Relaxed structures: Fm-3m Ir(110) on P-6m2 WC(10-10)

5 cells of Ir(110) on 6 of WC(10-10), with [1-1-1] along [1-216]; the film is strained by −0.1% and −4.8% in the plane and +1.4% along its normal. The learned potential PET-MAD placed the film on the substrate, for up to three pairs of terminations. DFT then relaxed up to 6 Å on each side of the interface, with the rest of the substrate held and the rest of the film rigid, and the same atoms of each slab alone.

The interface (C30Ir45W30), relaxed in r2SCAN+rVV10:
105
Lattice="5.6658 2.9049 0 -5.6658 5.8098 0 0 0 38.4" pbc="T T F"
W -0.002 2.905 7.483
W 2.83 2.905 7.483
W 5.663 2.904 7.483
W -2.835 5.809 7.483
W -0.002 5.809 7.483
W 2.83 5.809 7.483
C 1.413 1.452 8.209
C -1.42 4.357 8.209
C 1.413 4.357 8.209
C 4.246 4.357 8.209
C -1.42 7.262 8.209
C 1.413 7.262 8.209
W -0.001 1.453 9.914
W 2.831 1.452 9.914
W -2.834 4.357 9.914
W -0.002 4.357 9.914
W 2.831 4.357 9.914
W -0.001 7.262 9.914
C -1.421 2.905 10.77
C 1.411 2.905 10.77
C 4.244 2.905 10.77
C -4.254 5.81 10.77
C -1.422 5.81 10.77
C 1.411 5.81 10.77
W 0 0 12.444
W -2.833 2.905 12.444
W 0 2.905 12.444
W 2.833 2.905 12.444
W -2.833 5.81 12.444
W 0 5.81 12.444
C -1.416 1.453 13.283
C 1.416 1.452 13.283
C -4.249 4.357 13.283
C -1.416 4.357 13.283
C 1.416 4.357 13.283
C -1.416 7.262 13.283
W -0.002 1.455 14.969
W 0.003 4.349 14.966
W -2.831 4.363 14.95
W 2.83 4.352 14.962
W -2.837 7.259 14.962
W -0.002 7.259 14.951
C -1.41 2.903 15.802
C 1.414 2.898 15.836
C 4.226 2.895 15.787
C -4.245 5.814 15.794
C -1.418 5.809 15.788
C 1.427 5.815 15.789
W 5.637 2.9 17.425
W -2.832 2.921 17.457
W 0.002 2.909 17.535
W 2.845 2.9 17.518
W -2.833 5.805 17.474
W 0.012 5.818 17.461
C -1.405 4.356 18.14
C -4.297 4.432 18.208
C 1.501 4.382 18.228
C 4.187 4.366 18.202
C 1.373 1.375 18.32
C -1.367 7.187 18.264
Ir 2.933 4.484 19.869
Ir -4.768 5.602 19.893
Ir -1.596 3.979 20.044
Ir -0.551 6.403 20.048
Ir 1.711 2.252 20.084
Ir -0.509 1.963 21.395
Ir 4.045 2.554 21.384
Ir 0.63 4.292 21.392
Ir -2.714 6.011 21.406
Ir 1.808 6.575 21.377
Ir 1.797 2.235 22.75
Ir 2.915 4.563 22.741
Ir -5.008 5.722 22.702
Ir -1.61 3.981 22.77
Ir -0.468 6.31 22.751
Ir -0.466 1.939 24.115
Ir 4.06 2.529 24.118
Ir 0.651 4.275 24.13
Ir -2.744 6.017 24.12
Ir 1.791 6.598 24.123
Ir 1.789 2.241 25.514
Ir -1.61 3.984 25.514
Ir 2.923 4.565 25.514
Ir -5.01 5.727 25.514
Ir -0.477 6.308 25.514
Ir -0.477 1.95 26.85
Ir 4.056 2.531 26.85
Ir 0.656 4.274 26.85
Ir -2.743 6.017 26.85
Ir 1.79 6.598 26.85
Ir 1.79 2.24 28.238
Ir -1.609 3.983 28.238
Ir 2.923 4.564 28.238
Ir -5.008 5.726 28.238
Ir -0.476 6.307 28.238
Ir -0.474 1.949 29.645
Ir 4.058 2.53 29.645
Ir 0.659 4.272 29.645
Ir -2.741 6.015 29.645
Ir 1.792 6.596 29.645
Ir 1.794 2.237 30.887
Ir -1.605 3.98 30.887
Ir 2.927 4.561 30.887
Ir -5.005 5.723 30.887
Ir -0.472 6.304 30.887

The strained slab of Fm-3m Ir(110) alone (Ir45), relaxed in r2SCAN+rVV10:
45
Lattice="5.6658 2.9049 0 -5.6658 5.8098 0 0 0 24" pbc="T T F"
Ir 1.78 2.223 6.617
Ir -1.619 3.966 6.617
Ir 2.913 4.547 6.617
Ir -5.019 5.709 6.617
Ir -0.486 6.29 6.617
Ir -0.486 1.932 7.85
Ir 4.046 2.513 7.85
Ir 0.647 4.256 7.85
Ir -2.753 5.999 7.85
Ir 1.78 6.58 7.85
Ir 1.78 2.223 9.272
Ir -1.62 3.966 9.272
Ir 2.913 4.547 9.272
Ir -5.019 5.709 9.272
Ir -0.487 6.29 9.272
Ir -0.487 1.933 10.634
Ir 4.045 2.514 10.634
Ir 0.646 4.257 10.634
Ir -2.754 6 10.634
Ir 1.779 6.581 10.634
Ir 1.779 2.224 12.009
Ir -1.621 3.967 12.009
Ir 2.912 4.548 12.009
Ir -5.02 5.71 12.009
Ir -0.488 6.291 12.009
Ir -0.487 1.933 13.345
Ir 4.045 2.514 13.345
Ir 0.646 4.257 13.345
Ir -2.754 6 13.345
Ir 1.779 6.581 13.345
Ir 1.78 2.223 14.733
Ir -1.62 3.966 14.733
Ir 2.913 4.547 14.733
Ir -5.019 5.709 14.733
Ir -0.487 6.29 14.733
Ir -0.485 1.932 16.14
Ir 4.047 2.513 16.14
Ir 0.648 4.256 16.14
Ir -2.752 5.999 16.14
Ir 1.781 6.58 16.14
Ir 1.783 2.22 17.382
Ir -1.616 3.963 17.382
Ir 2.916 4.544 17.382
Ir -5.016 5.706 17.382
Ir -0.483 6.287 17.382
